Relaxed structures from a DFT study of an O vacancy holding one H in amorphous In2O3

They can include metastable forms and reference structures, such as a clean host or a free molecule. Learned potentials proposed many of the starting structures, and made any amorphous part.

A periodic cell (1 H, 72 In and 107 O atoms, charge +1), relaxed in r2SCAN:
180
Lattice="13.4489 0 0 0 13.4489 0 0 0 13.4489" pbc="T T T"
O 9.107 3.911 0.255
In 2.216 7.522 0.281
O 4.033 6.601 0.397
In 13.322 10.418 0.364
In 2.175 12.894 0.398
O 9.675 0.565 0.512
O 6.775 1.792 0.514
In 5.171 10.593 0.452
In 10.655 8.326 0.863
O 12.112 1.677 1.015
O 3.313 11.302 1.012
O 7.077 7.532 1.118
In 8.564 12.102 1.122
In 7.958 5.518 1.222
In 11.662 13.07 1.246
O 3.608 0.698 1.296
O 1.418 9.135 1.261
O 7.088 10.612 1.269
In 10.15 2.5 1.364
O 0.957 6.32 1.413
O 0.41 12.329 1.426
In 2.291 2.276 1.651
O 3.508 3.989 1.719
In 12.638 5.02 1.676
O 4.533 9.068 1.752
O 12.259 9.469 1.945
O 11.583 6.77 2.046
O 10.375 11.597 1.956
In 5.081 7.114 2.149
O 0.704 3.617 2.178
O 6.15 5.191 2.539
In 7.189 1.489 2.594
In 7.52 9.09 2.615
O 9.567 8.692 2.727
In 2.841 10.005 2.669
O 11.315 3.689 2.802
In 13.4 7.888 2.826
O 7.711 12.997 2.782
O 8.78 2.694 2.93
In 1.965 5.175 2.99
In 12.825 2.259 3.218
O 8.857 5.643 3.196
O 1.391 1.256 3.328
O 11.998 0.295 3.41
In 11.028 10.236 3.441
In 4.762 3.901 3.452
O 3.524 6.468 3.522
In 0.552 12.774 3.56
O 5.523 2.028 3.666
O 0.174 5.919 3.85
In 10.383 6.964 3.859
O 6.402 7.698 3.865
O 1.41 8.783 4.023
O 2.14 11.553 4.017
In 9.801 3.815 4.4
In 7.062 5.81 4.394
O 12.743 11.267 4.408
O 2.887 3.734 4.457
O 11.864 8.402 4.458
O 3.914 9.647 4.533
O 7.333 10.14 4.467
In 7.625 12.259 4.776
O 9.843 11.268 4.861
O 5.499 12.585 4.851
O 13.373 3.049 5.147
In 2.904 7.716 5.151
In 1.835 1.995 5.301
In 11.44 12.721 5.276
O 5.486 4.628 5.372
O 10.945 5.42 5.362
In 5.71 9.109 5.43
O 7.683 0.832 5.468
In 5.546 1.073 5.532
In 0.838 10.187 5.526
In 3.699 11.812 5.45
O 10.454 2.214 5.627
In 13.182 5.204 5.726
O 9.498 7.753 5.739
O 0.114 0.265 5.765
O 8.203 4.67 5.752
O 3.35 0.636 6.103
In 8.793 9.742 6.067
In 3.525 4.716 6.338
O 1.939 6.032 6.299
O 4.685 7.436 6.298
In 11.507 8.282 6.547
In 12.162 2.24 6.817
O 2.006 8.773 6.802
O 2.057 11.413 6.83
O 12.728 9.915 6.874
O 4.798 10.647 6.913
O 7.875 11.486 6.885
In 9.079 1.282 6.99
In 9.379 5.929 7.043
O 2.368 3.048 7.118
O 7.135 8.752 7.13
O 10.603 13.086 7.083
In 6.611 4.071 7.187
O 12.883 6.82 7.163
O 5.507 2.212 7.301
O 12.863 4.103 7.576
In 1.03 13.086 7.552
O 10.172 10.039 7.818
O 4.744 5.029 8.038
O 7.435 5.915 8.129
In 1.333 7.248 8.076
In 5.702 7.191 8.065
In 3.268 9.863 8.111
In 3.646 1.598 8.169
O 8.059 2.886 8.187
In 6.487 10.569 8.202
O 0.072 1.484 8.303
O 10.504 7.353 8.309
O 10.782 1.826 8.478
O 10.235 4.691 8.49
In 9.328 11.997 8.473
O 8.159 0.239 8.619
In 1 3.392 8.803
In 12 5.687 8.794
In 12.217 10.333 8.796
O 2.451 0.048 9.058
O 5.226 9.03 9.066
O 13.184 12.156 9.062
O 0.836 5.567 9.297
In 6.788 1.607 9.362
O 2.808 8.068 9.429
In 9.281 8.715 9.353
O 0.08 8.767 9.553
In 11.988 0.587 9.685
O 2.92 2.982 9.7
In 9.665 3.071 9.682
O 8.189 10.494 9.726
O 5.84 11.799 9.737
O 4.9 1.042 9.84
O 2.758 10.914 9.921
In 4.366 4.536 10.08
In 7.427 5.627 10.256
O 5.449 6.48 10.262
In 4.097 12.615 10.319
O 10.491 12.556 10.316
O 6.304 3.752 10.377
O 10.995 9.528 10.379
O 8.185 7.543 10.725
In 1.118 12.406 10.709
In 1.756 9.222 10.845
O 11.925 6.01 10.931
In 4.733 8.295 10.92
O 8.131 1.747 11.071
O 0.602 3.369 11.088
O 8.96 4.482 11.089
In 12.375 8.007 11.147
O 0.004 0.638 11.18
O 10.99 1.999 11.286
In 1.002 5.397 11.367
In 6.995 11.287 11.352
In 2.404 2.075 11.552
O 3.08 5.063 11.675
In 9.589 0.463 11.825
O 2.783 13.35 11.828
O 1.021 7.414 11.957
O 0.984 10.76 12.025
In 10.482 10.84 11.954
H 3.42 8.774 12.094
O 6.119 9.458 12.161
In 7.443 3.203 12.405
In 10.455 5.156 12.383
O 8.63 12.074 12.38
In 12.814 2.262 12.515
O 4.239 2.61 12.5
O 5.479 12.344 12.544
In 7.85 8.181 12.707
O 12.046 8.959 12.863
O 11.909 11.89 12.966
O 6.505 4.921 13.103
O 9.332 9.539 13.138
O 12.148 4.288 13.216
In 5.07 0.84 13.291
O 1.331 1.684 13.347
In 4.406 4.607 13.311
O 9.445 6.697 13.398

A periodic cell (1 H, 72 In and 107 O atoms, charge +1), relaxed in HSE06:
180
Lattice="13.4489 0 0 0 13.4489 0 0 0 13.4489" pbc="T T T"
O 9.1 3.908 0.259
In 2.172 7.485 0.29
O 3.994 6.585 0.424
In 13.336 10.353 0.352
In 2.237 12.83 0.352
O 9.693 0.571 0.506
In 5.245 10.598 0.512
O 6.8 1.819 0.572
In 10.7 8.293 0.863
O 12.123 1.657 0.987
O 3.367 11.275 1.013
O 7.095 7.528 1.113
In 7.965 5.528 1.216
In 8.584 12.119 1.155
In 11.681 13.058 1.203
O 3.573 0.691 1.271
In 10.182 2.513 1.347
O 1.466 9.129 1.257
O 7.171 10.581 1.289
O 0.932 6.31 1.445
O 0.45 12.321 1.355
In 2.261 2.259 1.639
O 3.506 3.955 1.722
In 12.636 5.003 1.671
O 4.61 9.09 1.815
O 12.278 9.462 1.967
O 10.391 11.637 1.988
O 11.592 6.745 2.083
In 5.078 7.118 2.147
O 0.706 3.609 2.201
O 6.139 5.206 2.536
In 7.24 1.5 2.633
In 7.539 9.066 2.64
O 9.584 8.682 2.711
In 2.867 9.995 2.667
O 11.34 3.67 2.806
O 7.687 12.992 2.797
O 8.841 2.675 2.939
In 13.389 7.868 2.865
In 1.965 5.174 3.001
In 12.83 2.239 3.233
O 8.851 5.645 3.189
O 1.385 1.237 3.349
O 12.043 0.273 3.388
In 4.772 3.903 3.442
In 11.032 10.233 3.434
O 3.503 6.495 3.506
In 0.556 12.737 3.465
O 5.56 2.052 3.663
O 0.204 5.917 3.894
In 10.371 6.97 3.859
O 6.411 7.697 3.873
O 1.405 8.797 4.017
O 2.154 11.571 3.969
In 9.819 3.818 4.407
In 7.064 5.811 4.376
O 12.766 11.276 4.4
O 2.912 3.76 4.455
O 11.859 8.394 4.462
O 7.333 10.14 4.48
O 3.908 9.665 4.551
In 7.581 12.251 4.791
O 9.872 11.22 4.88
O 5.467 12.593 4.878
O 13.394 3.033 5.144
In 2.896 7.732 5.143
In 1.868 2.05 5.274
O 10.934 5.435 5.349
In 11.451 12.697 5.289
O 5.486 4.66 5.356
In 5.704 9.121 5.43
In 3.666 11.818 5.445
O 7.667 0.818 5.464
In 5.537 1.085 5.514
In 0.809 10.185 5.52
O 10.449 2.251 5.657
O 8.202 4.702 5.747
In 13.147 5.172 5.727
O 9.501 7.776 5.747
O 13.347 0.304 5.903
O 3.33 0.683 6.062
In 8.788 9.757 6.096
In 3.539 4.74 6.335
O 1.971 6.053 6.3
O 4.666 7.476 6.306
In 11.509 8.259 6.54
In 12.186 2.171 6.812
O 1.97 8.793 6.776
O 1.996 11.457 6.775
O 12.696 9.9 6.877
O 4.758 10.677 6.943
O 7.836 11.479 6.9
In 9.064 1.282 6.977
In 9.364 5.96 7.042
O 10.507 13.077 7.043
O 2.36 3.083 7.109
O 7.106 8.776 7.121
O 5.482 2.266 7.235
In 6.616 4.09 7.166
O 12.873 6.796 7.161
O 12.846 4.076 7.565
In 0.959 13.085 7.576
O 10.149 10.079 7.877
O 4.757 5.052 8.025
In 1.33 7.237 8.037
In 3.637 1.631 8.116
O 7.428 5.932 8.124
In 5.695 7.202 8.054
In 3.238 9.845 8.087
O 8.047 2.895 8.179
In 6.454 10.572 8.224
O 10.492 7.384 8.304
O 0.056 1.496 8.385
O 10.766 1.813 8.472
O 10.22 4.722 8.475
In 9.286 12.02 8.475
O 8.123 0.257 8.614
In 0.993 3.381 8.797
In 11.995 5.676 8.783
In 12.204 10.312 8.801
O 2.432 0.086 8.989
O 5.215 9.015 9.063
O 13.142 12.146 9.088
O 0.839 5.553 9.265
In 6.788 1.64 9.37
O 2.773 8.075 9.358
In 9.295 8.746 9.395
In 9.671 3.096 9.645
O 0.057 8.76 9.569
In 11.949 0.608 9.717
O 4.903 1.016 9.729
O 2.938 2.993 9.688
O 8.161 10.518 9.753
O 5.748 11.725 9.807
O 2.675 10.928 9.85
In 4.401 4.543 10.053
In 7.44 5.642 10.242
In 4.003 12.636 10.18
O 5.465 6.495 10.264
O 10.438 12.592 10.341
O 6.315 3.77 10.36
O 11.01 9.539 10.429
O 8.193 7.553 10.737
In 1.048 12.389 10.746
In 1.769 9.205 10.807
O 11.879 6.011 10.896
In 4.818 8.324 10.938
O 8.067 1.738 11.109
O 0.625 3.377 11.074
O 8.954 4.475 11.074
In 12.377 7.982 11.144
O 13.349 0.574 11.246
O 10.957 2.028 11.274
In 1.107 5.383 11.303
In 6.969 11.324 11.386
In 2.482 2.117 11.561
O 3.138 4.987 11.672
In 9.551 0.503 11.837
O 2.757 13.334 11.773
O 1.108 7.365 11.916
In 10.426 10.912 11.914
H 3.462 8.791 12.024
O 1.005 10.722 12.022
O 6.17 9.467 12.194
In 7.441 3.209 12.428
In 10.446 5.15 12.366
O 8.621 12.087 12.406
In 12.828 2.277 12.498
O 4.314 2.579 12.512
In 7.902 8.2 12.727
O 5.58 12.36 12.695
O 12.212 8.736 12.954
O 11.905 11.781 12.993
O 6.5 4.907 13.125
O 9.433 9.502 13.095
O 12.096 4.26 13.237
O 1.357 1.762 13.295
In 4.422 4.593 13.335
In 5.122 0.839 13.37
O 9.46 6.681 13.404

A periodic cell (72 In and 108 O atoms), relaxed in r2SCAN:
180
Lattice="13.4489 0 0 0 13.4489 0 0 0 13.4489" pbc="T T T"
O 9.09 3.914 0.245
In 4.963 10.338 0.248
In 2.381 7.696 0.295
In 13.285 10.468 0.382
In 2.146 12.84 0.377
O 9.643 0.584 0.526
O 6.744 1.733 0.472
O 4.003 6.442 0.512
In 10.645 8.344 0.87
O 12.112 1.672 1.026
O 7.05 7.506 1.102
O 3.325 11.313 1.067
In 8.467 11.991 1.09
In 7.945 5.502 1.218
O 6.906 10.549 1.214
O 3.576 0.658 1.284
In 10.175 2.535 1.34
O 1.334 9.182 1.322
In 11.574 13.084 1.284
O 1.025 6.38 1.381
O 0.379 12.35 1.444
In 2.281 2.243 1.648
O 3.53 3.916 1.739
In 12.683 5.059 1.665
O 4.306 8.909 1.682
O 12.21 9.491 1.943
O 11.605 6.792 2.031
O 10.293 11.584 1.964
O 0.717 3.628 2.159
In 5.072 7.052 2.183
In 7.219 1.454 2.539
O 6.176 5.146 2.556
In 7.493 9.086 2.576
O 9.54 8.684 2.729
In 2.806 10.031 2.697
O 11.331 3.716 2.796
In 13.435 7.922 2.777
O 7.679 12.946 2.752
O 8.797 2.672 2.912
In 2.005 5.195 2.924
In 12.828 2.277 3.213
O 8.875 5.638 3.187
O 1.376 1.263 3.338
O 11.976 0.307 3.421
In 11.001 10.239 3.449
In 4.777 3.857 3.462
O 3.554 6.416 3.602
In 0.535 12.783 3.563
O 5.57 1.995 3.653
O 0.207 5.933 3.826
In 10.402 6.962 3.849
O 6.401 7.683 3.849
O 1.401 8.784 4.063
O 2.121 11.567 4.055
In 9.818 3.808 4.382
In 7.082 5.797 4.391
O 7.334 10.123 4.445
O 12.731 11.269 4.411
O 2.898 3.727 4.46
O 11.862 8.412 4.455
O 3.918 9.648 4.521
In 7.636 12.239 4.761
O 9.836 11.274 4.87
O 5.51 12.566 4.878
O 13.384 3.07 5.145
In 2.892 7.714 5.172
In 1.843 2.014 5.304
In 11.444 12.727 5.287
O 5.512 4.603 5.368
O 10.97 5.418 5.356
In 5.706 9.097 5.417
O 7.713 0.807 5.458
In 5.575 1.059 5.526
In 0.843 10.202 5.546
In 3.7 11.814 5.47
O 10.472 2.216 5.625
O 8.228 4.645 5.736
In 13.228 5.242 5.723
O 9.5 7.736 5.724
O 0.105 0.27 5.765
O 3.352 0.64 6.1
In 8.792 9.719 6.053
In 3.537 4.735 6.315
O 1.939 6.041 6.336
O 4.691 7.41 6.284
In 11.511 8.293 6.545
In 12.178 2.28 6.819
O 2.028 8.784 6.835
O 2.061 11.424 6.85
O 12.741 9.921 6.889
O 4.794 10.627 6.91
O 7.884 11.462 6.875
In 9.1 1.267 6.983
In 9.41 5.904 7.022
O 2.386 3.062 7.123
O 7.13 8.732 7.095
O 10.607 13.071 7.093
In 6.63 4.048 7.174
O 12.901 6.848 7.179
O 5.532 2.184 7.299
In 1.043 13.114 7.546
O 12.888 4.137 7.579
O 10.187 10.014 7.798
O 4.768 5.003 8.015
In 5.725 7.177 8.044
O 7.462 5.897 8.097
In 1.337 7.292 8.134
In 3.658 1.598 8.17
O 8.08 2.868 8.176
In 3.28 9.87 8.153
In 6.496 10.546 8.184
O 0.088 1.517 8.295
O 10.509 7.336 8.284
O 10.801 1.823 8.468
O 10.252 4.677 8.493
In 9.338 11.972 8.47
O 8.179 0.221 8.603
In 1.017 3.424 8.812
In 12.005 5.705 8.811
In 12.253 10.337 8.815
O 5.244 9.014 9.047
O 2.46 0.066 9.059
O 13.185 12.184 9.05
O 0.834 5.599 9.329
In 6.808 1.577 9.352
In 9.319 8.698 9.353
O 2.828 8.091 9.49
O 0.141 8.824 9.601
In 11.999 0.59 9.684
O 2.925 2.982 9.704
In 9.68 3.05 9.683
O 8.211 10.468 9.71
O 5.879 11.815 9.688
O 4.915 1.037 9.838
O 2.763 10.961 9.925
In 4.415 4.504 10.056
In 7.473 5.604 10.219
O 5.506 6.45 10.212
O 10.501 12.548 10.319
O 6.343 3.72 10.356
O 11.017 9.524 10.37
In 4.144 12.604 10.365
O 8.262 7.497 10.722
In 1.147 12.445 10.674
O 11.854 6.064 10.929
In 4.741 8.235 10.898
In 1.829 9.292 10.967
O 0.057 0.704 11.14
O 8.162 1.722 11.058
O 0.631 3.436 11.131
O 8.974 4.456 11.087
In 12.446 8.018 11.183
O 11.009 1.983 11.286
In 6.994 11.259 11.326
In 1.127 5.45 11.392
In 2.376 2.06 11.545
O 3.182 5.101 11.637
In 9.613 0.44 11.849
O 2.79 13.366 11.836
O 1 7.43 12.009
In 10.491 10.814 11.963
O 6.204 9.397 12.073
O 0.958 10.88 12.067
O 3.459 8.977 12.322
In 7.448 3.167 12.392
In 10.448 5.181 12.373
O 8.605 12.064 12.374
O 5.383 12.278 12.433
In 12.82 2.284 12.523
O 4.222 2.57 12.492
In 7.868 8.155 12.694
O 11.992 9.044 12.841
O 11.847 11.945 12.987
O 6.511 4.875 13.1
O 9.294 9.565 13.179
In 5.029 0.767 13.272
O 1.309 1.684 13.348
O 12.09 4.269 13.253
In 4.418 4.539 13.315
O 9.444 6.706 13.414

A periodic cell (1 H, 72 In and 107 O atoms, charge -1), relaxed in r2SCAN:
180
Lattice="13.4489 0 0 0 13.4489 0 0 0 13.4489" pbc="T T T"
O 9.078 3.88 0.235
In 2.213 7.507 0.162
In 2.302 12.444 0.184
In 5.275 0.81 0.273
In 13.349 10.357 0.342
O 9.709 0.577 0.469
O 4.021 6.567 0.453
In 5.385 10.548 0.576
In 10.73 8.285 0.83
O 12.209 1.663 0.874
O 6.85 1.942 0.905
O 3.361 0.659 1.008
In 8.509 12.136 1.095
In 11.685 13.06 1.11
In 7.988 5.481 1.228
O 7.103 7.467 1.171
O 1.538 9.16 1.197
O 3.601 11.33 1.234
In 10.2 2.501 1.299
O 0.479 12.316 1.319
In 2.139 2.263 1.416
O 0.982 6.337 1.392
O 7.309 10.444 1.356
In 12.658 5.025 1.585
O 3.499 3.898 1.709
O 4.695 9.041 1.884
O 10.378 11.636 1.905
O 12.301 9.47 1.958
O 0.694 3.623 2.145
O 11.616 6.753 2.059
In 5.106 7.058 2.185
O 6.151 5.114 2.553
O 11.358 3.696 2.73
O 9.624 8.66 2.713
In 7.564 8.966 2.728
In 2.921 9.94 2.689
In 13.421 7.861 2.809
O 7.703 12.94 2.83
In 7.341 1.48 2.948
In 1.99 5.155 2.945
O 8.926 2.694 2.967
O 1.382 1.254 3.244
In 12.828 2.249 3.173
O 8.863 5.632 3.217
O 12.013 0.288 3.314
In 4.751 3.806 3.434
In 11.009 10.259 3.391
In 0.572 12.751 3.418
O 3.546 6.428 3.556
O 5.47 1.929 3.712
O 0.226 5.922 3.838
In 10.406 6.973 3.856
O 6.407 7.617 3.961
O 1.441 8.776 3.958
O 2.132 11.533 3.972
O 12.735 11.295 4.347
O 2.881 3.725 4.446
In 9.878 3.859 4.403
In 7.059 5.717 4.419
O 11.889 8.418 4.463
O 7.33 10.084 4.539
O 3.924 9.642 4.589
In 7.611 12.21 4.804
O 9.832 11.248 4.854
O 5.496 12.553 4.921
O 13.382 3.045 5.086
In 2.893 7.7 5.148
In 1.832 1.989 5.234
In 11.43 12.746 5.222
O 10.976 5.454 5.326
O 7.652 0.88 5.385
O 5.481 4.527 5.393
In 3.666 11.786 5.44
In 5.71 9.086 5.503
In 0.775 10.177 5.453
In 5.486 1.042 5.607
O 10.455 2.202 5.579
In 13.19 5.212 5.698
O 9.474 7.775 5.726
O 0.012 0.301 5.763
O 8.211 4.661 5.808
O 3.316 0.636 6.063
In 8.787 9.757 6.145
In 3.497 4.7 6.312
O 1.919 6.018 6.263
O 4.635 7.485 6.398
In 11.489 8.284 6.542
In 12.184 2.194 6.745
O 1.896 8.778 6.694
O 1.987 11.419 6.749
O 12.677 9.946 6.859
O 7.829 11.517 6.91
In 9.05 1.321 6.967
O 4.758 10.668 6.973
O 10.512 13.095 7.007
O 2.33 3.03 7.097
In 9.291 6.01 7.081
O 12.853 6.825 7.163
O 7.107 8.793 7.224
In 6.565 4.093 7.286
O 5.477 2.137 7.415
O 12.833 4.095 7.493
In 0.966 13.064 7.523
O 10.136 10.082 7.873
O 4.686 5.063 8.006
In 1.313 7.242 8.027
In 3.17 9.838 8.036
In 3.56 1.608 8.2
O 8.004 2.875 8.217
O 7.364 5.96 8.178
In 5.624 7.302 8.206
O 0.034 1.452 8.29
O 10.463 7.399 8.29
In 6.446 10.62 8.293
O 10.763 1.859 8.386
O 10.218 4.725 8.415
In 9.282 12.031 8.483
O 8.169 0.322 8.646
In 0.917 3.377 8.77
In 12.007 5.649 8.79
In 12.234 10.314 8.81
O 2.419 0.025 8.988
O 13.105 12.186 9.043
O 2.824 8.048 9.208
O 5.219 9.153 9.248
O 0.833 5.601 9.256
In 6.663 1.557 9.437
In 9.272 8.729 9.426
In 9.66 3.127 9.592
O 0.178 8.882 9.647
In 11.906 0.626 9.651
O 2.839 3.063 9.709
O 2.506 10.933 9.739
O 5.987 12.126 9.691
O 8.165 10.515 9.795
O 4.689 1.081 10.014
In 4.316 4.655 10.026
O 6.206 3.771 10.258
In 7.348 5.627 10.334
O 5.395 6.558 10.309
In 4.014 12.461 10.288
O 10.441 12.584 10.281
O 11.04 9.506 10.402
O 0.004 3.551 10.695
In 1.018 12.443 10.69
O 11.695 6.092 10.846
O 8.201 7.509 10.778
In 1.967 9.192 10.883
O 8.867 4.395 11.064
In 12.466 7.961 11.126
In 4.661 8.396 11.144
O 13.236 0.566 11.248
O 10.81 2.032 11.185
O 7.762 1.551 11.286
In 1.035 5.213 11.33
In 6.914 11.4 11.407
In 3.006 2.014 11.524
O 3.102 4.904 11.717
H 4.413 11.328 11.723
In 9.479 0.497 11.781
O 2.654 13.379 11.767
O 1.05 7.234 11.862
In 10.439 10.89 11.869
O 1.249 10.905 12.19
In 12.854 2.354 12.347
In 10.382 5.145 12.304
O 6.242 9.496 12.255
O 8.695 12.04 12.358
In 7.293 3.127 12.519
O 4.724 2.576 12.615
In 7.901 8.188 12.767
O 1.499 2.539 12.9
O 12.28 8.736 12.942
O 11.956 11.761 12.912
O 6.532 4.98 13.051
O 9.485 9.457 13.053
O 12.084 4.304 13.162
O 6.133 12.445 13.204
In 4.447 4.598 13.357
O 9.455 6.66 13.433

A periodic cell (1 H, 72 In and 107 O atoms, charge -1), relaxed in HSE06:
180
Lattice="13.4489 0 0 0 13.4489 0 0 0 13.4489" pbc="T T T"
In 5.241 0.798 0.224
O 9.063 3.881 0.245
In 2.188 7.494 0.194
In 2.318 12.425 0.157
In 13.351 10.347 0.342
O 9.71 0.582 0.472
O 3.976 6.531 0.474
In 5.379 10.547 0.561
In 10.742 8.269 0.839
O 12.198 1.653 0.87
O 6.816 1.909 0.876
O 3.343 0.653 0.996
O 7.109 7.478 1.15
In 8.536 12.124 1.122
In 11.688 13.063 1.108
In 7.982 5.496 1.223
O 1.563 9.183 1.167
O 3.61 11.338 1.233
In 10.216 2.514 1.292
O 0.492 12.306 1.299
In 2.139 2.251 1.442
O 0.955 6.342 1.432
O 7.292 10.468 1.365
In 12.652 5.006 1.601
O 3.5 3.878 1.723
O 4.673 9.033 1.843
O 10.395 11.647 1.927
O 12.312 9.448 1.967
O 11.611 6.732 2.079
O 0.696 3.616 2.174
In 5.098 7.066 2.167
O 6.14 5.14 2.558
O 9.626 8.655 2.708
In 7.573 8.978 2.714
In 2.923 9.946 2.674
O 11.37 3.67 2.75
O 7.719 12.943 2.842
In 7.343 1.475 2.899
In 13.398 7.838 2.857
O 8.937 2.67 2.961
In 1.987 5.157 2.958
In 12.835 2.233 3.204
O 8.854 5.633 3.208
O 12.05 0.272 3.321
O 1.384 1.241 3.279
In 4.762 3.823 3.436
In 11.024 10.247 3.388
In 0.578 12.727 3.377
O 3.532 6.448 3.534
O 5.518 1.97 3.721
O 0.238 5.909 3.878
In 10.39 6.971 3.86
O 6.416 7.636 3.933
O 1.438 8.782 3.948
O 2.14 11.538 3.959
O 12.758 11.287 4.349
In 9.868 3.847 4.401
In 7.056 5.741 4.406
O 2.905 3.747 4.452
O 11.881 8.401 4.467
O 7.337 10.093 4.53
O 3.935 9.646 4.566
In 7.58 12.212 4.815
O 9.87 11.203 4.863
O 5.473 12.568 4.927
O 13.403 3.02 5.108
In 2.905 7.713 5.13
In 1.871 2.031 5.232
O 10.965 5.448 5.312
In 11.443 12.706 5.25
O 7.645 0.852 5.405
O 5.486 4.564 5.384
In 3.656 11.785 5.433
In 5.713 9.091 5.485
In 0.777 10.178 5.455
In 5.493 1.055 5.593
O 10.444 2.243 5.62
In 13.162 5.188 5.707
O 9.488 7.781 5.736
O 8.207 4.695 5.794
O 13.32 0.295 5.87
O 3.313 0.667 6.048
In 8.792 9.762 6.146
In 3.515 4.713 6.323
O 1.954 6.031 6.258
O 4.646 7.488 6.373
In 11.496 8.275 6.543
O 1.906 8.79 6.671
O 1.965 11.449 6.726
In 12.187 2.162 6.762
O 12.69 9.916 6.88
O 7.816 11.499 6.91
In 9.044 1.307 6.965
O 4.738 10.665 6.968
O 10.445 13.078 6.984
O 2.344 3.049 7.107
In 9.303 6.011 7.077
O 12.859 6.814 7.162
O 7.097 8.795 7.186
In 6.579 4.098 7.255
O 5.47 2.178 7.366
O 12.831 4.083 7.5
In 0.942 13.071 7.547
O 10.139 10.095 7.887
O 4.709 5.061 8.007
In 1.336 7.229 7.986
In 3.155 9.848 8.026
In 3.574 1.612 8.187
O 8.01 2.883 8.209
O 7.374 5.96 8.162
In 5.633 7.29 8.175
O 0.032 1.468 8.341
O 10.464 7.407 8.283
In 6.436 10.595 8.282
O 10.758 1.836 8.396
O 10.231 4.74 8.421
In 9.26 12.034 8.486
O 8.143 0.319 8.641
In 0.921 3.371 8.775
In 12.016 5.657 8.791
In 12.238 10.311 8.822
O 2.417 0.042 8.97
O 13.092 12.187 9.064
O 0.841 5.604 9.229
O 2.79 8.074 9.181
O 5.226 9.114 9.213
In 6.685 1.588 9.436
In 9.3 8.74 9.437
In 9.672 3.135 9.577
In 11.893 0.633 9.681
O 2.853 3.052 9.713
O 0.173 8.921 9.703
O 2.502 10.952 9.716
O 5.959 12.039 9.711
O 8.17 10.507 9.79
O 4.733 1.054 9.933
In 4.36 4.632 10.022
O 6.239 3.778 10.268
In 7.373 5.635 10.299
O 5.418 6.551 10.292
In 4.009 12.474 10.282
O 10.415 12.6 10.3
O 11.043 9.518 10.421
O 0.072 3.572 10.733
In 1.015 12.463 10.69
O 11.703 6.109 10.841
O 8.221 7.511 10.776
In 1.991 9.223 10.878
O 8.887 4.413 11.048
In 12.482 7.966 11.145
In 4.669 8.395 11.109
O 10.803 2.035 11.18
O 13.226 0.575 11.264
O 7.776 1.571 11.291
In 1.107 5.248 11.279
In 6.924 11.385 11.408
In 2.933 2.044 11.54
O 3.139 4.886 11.696
H 4.322 11.336 11.735
In 9.471 0.503 11.794
O 2.643 13.41 11.751
O 1.07 7.224 11.88
In 10.427 10.898 11.878
O 6.245 9.491 12.247
O 1.244 10.934 12.184
In 10.381 5.156 12.299
In 12.852 2.37 12.357
O 8.685 12.041 12.381
In 7.316 3.127 12.537
O 4.667 2.558 12.597
In 7.916 8.195 12.755
O 1.474 2.533 12.946
O 11.937 11.735 12.941
O 12.294 8.71 12.963
O 6.51 4.936 13.097
O 9.499 9.448 13.063
O 6.075 12.435 13.15
O 12.017 4.272 13.207
In 4.435 4.575 13.367
O 9.462 6.657 13.432
